Relaxed structures: Pnma CaTiO3(010) on Pnma MoO3(100)

1 cell of CaTiO3(010) on 2 of MoO3(100), with [100] along [011]; the film is strained by +2.2% and −3.6% in the plane and +0.5% along its normal. The learned potential PET-MAD placed the film on the substrate, for up to three pairs of terminations. DFT then relaxed up to 6 Å on each side of the interface, with the rest of the substrate held and the rest of the film rigid, and the same atoms of each slab alone.

The interface (10 Ca, 12 Mo, 66 O and 10 Ti atoms), relaxed in r2SCAN+rVV10:
98
Lattice="3.6869 3.9015 0 -3.6869 3.9015 0 0 0 53.76" pbc="T T F"
O -2.768 4.014 6.982
O 0.919 4.014 6.982
Mo -2.767 4.184 8.639
Mo 0.919 4.184 8.639
O 0.918 2.015 8.855
O 0.918 5.917 8.855
O -0.925 3.886 9.18
O 2.762 3.886 9.18
O -2.769 3.903 11.017
O 0.917 3.903 11.017
O -0.927 1.88 11.317
O -0.927 5.781 11.317
Mo -0.923 3.609 11.544
Mo 2.764 3.609 11.544
O -0.922 3.767 13.209
O 2.765 3.767 13.209
O 0.922 1.817 13.804
O 0.922 5.718 13.804
Mo 0.922 1.651 15.47
Mo 0.922 5.553 15.47
O -2.765 3.819 15.693
O 0.922 3.819 15.693
O -0.922 1.95 16.001
O -0.922 5.852 16.001
O 0.922 1.951 17.821
O 0.922 5.852 17.821
O -0.922 3.984 18.129
O 2.765 3.984 18.129
Mo -0.922 2.25 18.352
Mo -0.922 6.152 18.352
O -0.922 2.085 20.018
O -0.922 5.986 20.018
O -2.765 4.035 20.612
O 0.922 4.035 20.612
Mo -2.765 4.201 22.275
Mo 0.922 4.201 22.274
O 0.932 2.033 22.496
O 0.912 5.934 22.494
O -0.92 3.906 22.822
O 2.764 3.929 22.818
O -2.766 3.876 24.602
O 0.923 3.881 24.634
O -0.925 5.8 24.939
O -0.919 1.897 25.002
Mo -0.925 3.664 25.148
Mo 2.77 3.656 25.156
O 2.819 3.771 26.842
O -0.962 3.864 26.826
O 0.695 2.179 29.119
O 1.17 5.615 29.117
Ca -0.629 4.112 29.208
Ca 2.959 4.197 29.242
O -0.832 6.318 30.747
O -2.309 3.967 30.765
Ti 1 2.101 30.946
Ti 1.038 6.002 30.932
O -0.834 1.619 31.314
O 0.654 3.958 31.252
Ca -0.975 3.847 32.935
Ca 2.679 3.861 32.931
O 0.778 6.249 32.949
O 1.365 1.845 32.954
O -0.834 1.704 34.488
O 0.706 3.981 34.566
Ti 1.01 2.029 34.832
Ti 1.009 5.931 34.831
O -2.377 3.981 35.097
O -0.835 6.257 35.175
O 0.633 2.221 36.746
Ca -0.708 4.144 36.745
Ca 3.027 4.091 36.746
O 1.257 5.604 36.746
O -0.835 6.258 38.317
O -2.376 3.981 38.395
Ti 1.009 2.028 38.661
Ti 1.009 5.93 38.662
O 0.707 3.981 38.928
O -0.833 1.706 39.006
O 1.385 1.838 40.576
Ca -0.961 3.814 40.576
Ca 2.678 3.868 40.575
O 0.762 6.259 40.576
O -0.827 1.772 42.087
O 0.71 4.03 42.224
Ti 0.984 5.859 42.441
Ti 1.014 1.919 42.465
O -2.355 4.015 42.712
O -0.834 6.3 42.855
O 0.604 2.163 44.384
O 1.333 5.651 44.374
Ca -0.742 4.144 44.467
Ca 2.965 3.979 44.585
O -2.509 3.901 46.003
O -0.812 5.992 46.101
Ti 0.957 2.138 46.198
Ti 1.126 5.967 46.181
O 0.874 3.922 46.335
O -0.809 1.763 46.742

The strained slab of Pnma CaTiO3(010) alone (10 Ca, 30 O and 10 Ti atoms), relaxed in r2SCAN+rVV10:
50
Lattice="3.6869 3.9015 0 -3.6869 3.9015 0 0 0 30.72" pbc="T T F"
O 0.687 2.172 6.54
O 1.171 5.6 6.533
Ca -0.603 4.102 6.712
Ca 2.949 4.214 6.763
O -2.316 3.953 8.193
O -0.831 6.282 8.155
Ti 1.009 2.094 8.413
Ti 1.036 6.009 8.395
O -0.837 1.59 8.736
O 0.65 3.94 8.683
O 1.37 1.841 10.369
Ca -0.972 3.85 10.403
Ca 2.686 3.859 10.404
O 0.776 6.246 10.361
O -0.831 1.704 11.926
O 0.709 3.98 12.004
Ti 1.012 2.028 12.27
Ti 1.012 5.93 12.27
O -2.374 3.981 12.536
O -0.832 6.257 12.613
O 0.636 2.22 14.184
Ca -0.705 4.143 14.184
Ca 3.03 4.09 14.184
O 1.26 5.603 14.184
O -2.374 3.981 15.833
O -0.832 6.257 15.755
Ti 1.012 2.028 16.099
Ti 1.011 5.929 16.1
O -0.831 1.705 16.444
O 0.71 3.98 16.366
O 1.388 1.838 18.014
Ca -0.959 3.813 18.014
Ca 2.68 3.868 18.014
O 0.764 6.258 18.014
O -0.825 1.772 19.525
O 0.713 4.029 19.662
Ti 1.016 1.918 19.903
Ti 0.986 5.859 19.879
O -2.352 4.014 20.15
O -0.831 6.299 20.293
O 0.606 2.162 21.822
O 1.336 5.65 21.812
Ca -0.74 4.144 21.905
Ca 2.967 3.979 22.023
O -2.506 3.9 23.441
O -0.809 5.992 23.539
Ti 0.959 2.137 23.636
Ti 1.129 5.966 23.619
O 0.877 3.922 23.773
O -0.807 1.762 24.18

The interface (10 Ca, 12 Mo, 66 O and 10 Ti atoms), relaxed in r2SCAN+rVV10:
98
Lattice="3.6869 3.9015 0 -3.6869 3.9015 0 0 0 53.76" pbc="T T F"
O -2.768 4.014 7.277
O 0.919 4.014 7.277
Mo -2.767 4.184 8.933
Mo 0.919 4.184 8.933
O 0.918 2.015 9.15
O 0.918 5.917 9.15
O -0.925 3.886 9.474
O 2.762 3.886 9.474
O -2.769 3.903 11.311
O 0.917 3.903 11.311
O -0.927 1.88 11.611
O -0.927 5.781 11.611
Mo -0.923 3.609 11.839
Mo 2.764 3.609 11.839
O -0.922 3.767 13.504
O 2.765 3.767 13.504
O 0.922 1.817 14.098
O 0.922 5.718 14.098
Mo 0.922 1.651 15.764
Mo 0.922 5.553 15.764
O -2.765 3.819 15.987
O 0.922 3.819 15.987
O -0.922 1.95 16.295
O -0.922 5.852 16.295
O 0.922 1.951 18.116
O 0.922 5.852 18.116
O -0.922 3.984 18.424
O 2.765 3.984 18.424
Mo -0.922 2.25 18.646
Mo -0.922 6.152 18.646
O -0.922 2.085 20.312
O -0.922 5.986 20.312
O -2.765 4.035 20.907
O 0.922 4.035 20.907
Mo -2.767 4.2 22.57
Mo 0.924 4.198 22.567
O 0.901 2.035 22.792
O 0.944 5.935 22.783
O -0.916 3.942 23.121
O 2.76 3.895 23.123
O -2.764 3.881 24.863
O 0.92 3.898 24.971
O -0.908 1.89 25.186
O -0.933 5.792 25.314
Mo -0.937 3.621 25.438
Mo 2.778 3.64 25.439
O -1.071 3.711 27.118
O 2.913 3.882 27.104
O 0.905 4.157 28.914
O -1.129 5.843 29.189
Ti 2.698 3.726 29.329
Ti -0.86 3.787 29.349
O -2.791 3.765 29.538
O -0.781 1.965 29.555
Ca 1.011 5.75 31.021
Ca 0.993 1.732 31.125
O 2.336 3.685 31.177
O -0.657 4.123 31.184
O -2.806 3.462 32.719
O -0.642 1.85 32.841
Ti -0.985 3.905 33.116
Ti 2.733 3.933 33.087
O -1.269 5.741 33.343
O 0.885 4.1 33.471
Ca 0.751 2.051 34.993
O -1.213 3.507 34.993
O 3.098 4.026 34.993
Ca 0.704 5.898 34.992
O 0.879 4.16 36.563
O -1.268 5.786 36.642
Ti -0.965 3.835 36.907
Ti 2.723 3.836 36.908
O -0.664 1.883 37.173
O -2.809 3.509 37.251
Ca 1.005 1.721 38.821
O 2.346 3.644 38.822
O -0.717 4.163 38.822
Ca 1.053 5.676 38.822
O -2.809 3.509 40.393
O -0.664 1.883 40.471
Ti -0.965 3.836 40.738
Ti 2.722 3.837 40.737
O -1.267 5.785 41.004
O 0.879 4.159 41.082
Ca 0.744 2.009 42.606
O -1.2 3.516 42.636
O 3.082 4.019 42.63
Ca 0.719 5.905 42.606
O 0.871 4.266 44.265
O -1.321 5.823 44.325
Ti -0.942 3.758 44.609
Ti 2.716 3.769 44.59
O -0.618 1.911 44.809
O -2.81 3.493 44.846
Ca 0.97 5.554 46.238
Ca 1.101 1.762 46.289
O 2.396 3.696 46.459
O -0.809 4.162 46.467

The strained slab of Pnma CaTiO3(010) alone (10 Ca, 30 O and 10 Ti atoms), relaxed in r2SCAN+rVV10:
50
Lattice="3.6869 3.9015 0 -3.6869 3.9015 0 0 0 30.72" pbc="T T F"
O 0.911 4.065 6.519
O -1.077 5.821 6.95
Ti 2.676 3.709 7.074
Ti -0.837 3.778 7.092
O -2.779 3.763 7.184
O -0.796 1.94 7.276
Ca 0.99 5.772 8.672
Ca 0.98 1.699 8.807
O 2.315 3.678 8.889
O -0.62 4.08 8.899
O -2.802 3.454 10.409
O -0.639 1.829 10.563
Ti -0.982 3.885 10.832
Ti 2.73 3.923 10.804
O -1.254 5.718 11.053
O 0.89 4.067 11.201
Ca 0.756 2.03 12.704
O -1.208 3.486 12.704
O 3.102 4.005 12.704
Ca 0.708 5.877 12.704
O 0.883 4.139 14.275
O -1.264 5.764 14.353
Ti -0.961 3.814 14.619
Ti 2.727 3.814 14.619
O -0.659 1.862 14.884
O -2.805 3.488 14.962
Ca 1.009 1.7 16.532
O 2.35 3.623 16.533
O -0.713 4.141 16.533
Ca 1.057 5.654 16.533
O -2.805 3.488 18.104
O -0.659 1.862 18.182
Ti -0.961 3.815 18.449
Ti 2.726 3.815 18.448
O -1.262 5.764 18.715
O 0.883 4.138 18.793
Ca 0.748 1.987 20.317
O -1.196 3.495 20.347
O 3.086 3.998 20.341
Ca 0.723 5.884 20.317
O 0.876 4.245 21.976
O -1.316 5.801 22.036
Ti -0.938 3.737 22.32
Ti 2.72 3.748 22.301
O -0.614 1.89 22.52
O -2.806 3.472 22.557
Ca 0.974 5.533 23.949
Ca 1.106 1.741 24
O 2.401 3.674 24.171
O -0.805 4.141 24.178
